Relaxed structures from a DFT study of CH3N adsorbed on Si/Ti-terminated Ti5Si3(0001)

They can include metastable forms and reference structures, such as a clean host or a free molecule. Learned potentials proposed many of the starting structures, and made any amorphous part.

A slab (CH3NSi36Ti54, net moment 2.4 μB), relaxed in rev-vdW-DF2 with the first 48 atoms held:
95
Lattice="12.894 0 0 -6.447 11.1665 0 0 0 22.5" pbc="T T F"
Si 6.447 0.807 6
Si 2.525 1.458 6
Si 10.369 1.458 6
Ti 0 1.858 6
Ti 4.838 2.793 6
Ti 8.056 2.793 6
Si 0 4.529 6
Si 3.922 5.18 6
Si 8.972 5.18 6
Ti 6.447 5.58 6
Ti -1.609 6.515 6
Ti 1.609 6.515 6
Si 6.447 8.251 6
Si -2.525 8.902 6
Si 2.525 8.902 6
Ti 0 9.303 6
Ti -4.838 10.237 6
Ti 4.838 10.237 6
Ti 4.298 0 7.276
Ti 8.596 0 7.276
Ti -2.149 3.722 7.276
Ti 2.149 3.722 7.276
Ti -4.298 7.444 7.276
Ti 4.298 7.444 7.276
Ti 1.609 0.929 8.552
Ti 11.285 0.929 8.552
Ti 6.447 1.864 8.552
Si 3.922 2.264 8.552
Si 8.972 2.264 8.552
Si 0 2.915 8.552
Ti 4.838 4.651 8.552
Ti 8.056 4.651 8.552
Ti 0 5.586 8.552
Si -2.525 5.987 8.552
Si 2.525 5.987 8.552
Si 6.447 6.637 8.552
Ti -1.609 8.373 8.552
Ti 1.609 8.373 8.552
Ti 6.447 9.308 8.552
Si -3.922 9.709 8.552
Si 3.922 9.709 8.552
Si 0 10.36 8.552
Ti 4.298 0 9.829
Ti 8.596 0 9.829
Ti -2.149 3.722 9.829
Ti 2.149 3.722 9.829
Ti -4.298 7.444 9.829
Ti 4.298 7.444 9.829
Ti -1.58 6.534 11.041
Ti 1.569 6.538 11.041
Ti -0.002 9.268 11.041
Si 6.448 0.76 11.124
Si 2.543 1.467 11.069
Si 10.352 1.468 11.069
Ti 0.001 1.824 11.085
Ti 4.859 2.808 11.086
Ti 8.033 2.806 11.086
Si -0.001 4.494 11.132
Si 3.873 5.208 11.137
Si 9.013 5.203 11.125
Ti 6.445 5.554 11.086
Si 6.448 8.23 11.069
Si -2.558 8.921 11.132
Si 2.555 8.921 11.132
Ti -4.87 10.256 11.082
Ti 4.867 10.254 11.085
Ti 4.242 0.032 12.529
Ti 8.659 0.036 12.535
Ti 2.146 3.643 12.535
Ti 10.745 3.649 12.535
Ti 4.365 7.486 12.535
Ti 8.54 7.478 12.53
Ti 1.628 0.935 13.471
Ti 11.268 0.939 13.472
Ti 6.449 1.896 13.479
Ti 4.878 4.628 13.48
Ti 8.03 4.634 13.48
Ti 0 5.689 13.518
Si -2.59 5.945 13.504
Si 2.616 5.934 13.467
Ti -1.501 8.312 13.505
Ti 1.52 8.322 13.518
Ti 6.452 9.289 13.47
Si 0.003 10.437 13.505
Si 3.963 2.282 13.732
Si 8.932 2.287 13.733
Si -0.001 2.881 13.693
Si 6.452 6.593 13.732
Si -3.945 9.722 13.685
Si 3.951 9.727 13.693
N 0.042 7.42 14.531
H -1.571 8.357 15.617
C -0.589 7.786 15.783
H -0.885 6.915 16.39
H 0.019 8.476 16.389

A slab (CH3NSi36Ti54, net moment 2.4 μB), relaxed in rev-vdW-DF2 with the first 48 atoms held:
95
Lattice="12.894 0 0 -6.447 11.1665 0 0 0 22.5" pbc="T T F"
Si 6.447 0.807 6
Si 2.525 1.458 6
Si 10.369 1.458 6
Ti 0 1.858 6
Ti 4.838 2.793 6
Ti 8.056 2.793 6
Si 0 4.529 6
Si 3.922 5.18 6
Si 8.972 5.18 6
Ti 6.447 5.58 6
Ti -1.609 6.515 6
Ti 1.609 6.515 6
Si 6.447 8.251 6
Si -2.525 8.902 6
Si 2.525 8.902 6
Ti 0 9.303 6
Ti -4.838 10.237 6
Ti 4.838 10.237 6
Ti 4.298 0 7.276
Ti 8.596 0 7.276
Ti -2.149 3.722 7.276
Ti 2.149 3.722 7.276
Ti -4.298 7.444 7.276
Ti 4.298 7.444 7.276
Ti 1.609 0.929 8.552
Ti 11.285 0.929 8.552
Ti 6.447 1.864 8.552
Si 3.922 2.264 8.552
Si 8.972 2.264 8.552
Si 0 2.915 8.552
Ti 4.838 4.651 8.552
Ti 8.056 4.651 8.552
Ti 0 5.586 8.552
Si -2.525 5.987 8.552
Si 2.525 5.987 8.552
Si 6.447 6.637 8.552
Ti -1.609 8.373 8.552
Ti 1.609 8.373 8.552
Ti 6.447 9.308 8.552
Si -3.922 9.709 8.552
Si 3.922 9.709 8.552
Si 0 10.36 8.552
Ti 4.298 0 9.829
Ti 8.596 0 9.829
Ti -2.149 3.722 9.829
Ti 2.149 3.722 9.829
Ti -4.298 7.444 9.829
Ti 4.298 7.444 9.829
Ti -1.58 6.534 11.041
Ti 1.569 6.538 11.041
Ti -0.002 9.268 11.041
Si 6.448 0.76 11.124
Si 2.543 1.467 11.069
Si 10.352 1.468 11.069
Ti 0.001 1.824 11.085
Ti 4.86 2.808 11.086
Ti 8.033 2.806 11.086
Si -0.001 4.493 11.132
Si 3.872 5.209 11.138
Si 9.013 5.202 11.124
Ti 6.445 5.554 11.086
Si 6.448 8.23 11.069
Si -2.558 8.921 11.133
Si 2.555 8.921 11.132
Ti -4.87 10.256 11.082
Ti 4.868 10.254 11.085
Ti 4.242 0.032 12.529
Ti 8.659 0.037 12.535
Ti 2.147 3.643 12.535
Ti 10.745 3.648 12.535
Ti 4.366 7.486 12.535
Ti 8.54 7.477 12.53
Ti 1.629 0.934 13.47
Ti 11.268 0.939 13.471
Ti 6.449 1.895 13.479
Ti 4.878 4.628 13.481
Ti 8.03 4.634 13.479
Ti 0 5.688 13.518
Si -2.589 5.945 13.504
Si 2.617 5.934 13.466
Ti -1.501 8.311 13.505
Ti 1.521 8.322 13.519
Ti 6.452 9.289 13.47
Si 0.003 10.436 13.505
Si 3.963 2.282 13.733
Si 8.932 2.287 13.734
Si -0.001 2.881 13.693
Si 6.453 6.593 13.733
Si -3.944 9.721 13.684
Si 3.951 9.727 13.692
N 0.043 7.419 14.53
H -1.572 8.349 15.617
C -0.589 7.782 15.783
H -0.882 6.91 16.389
H 0.018 8.474 16.389
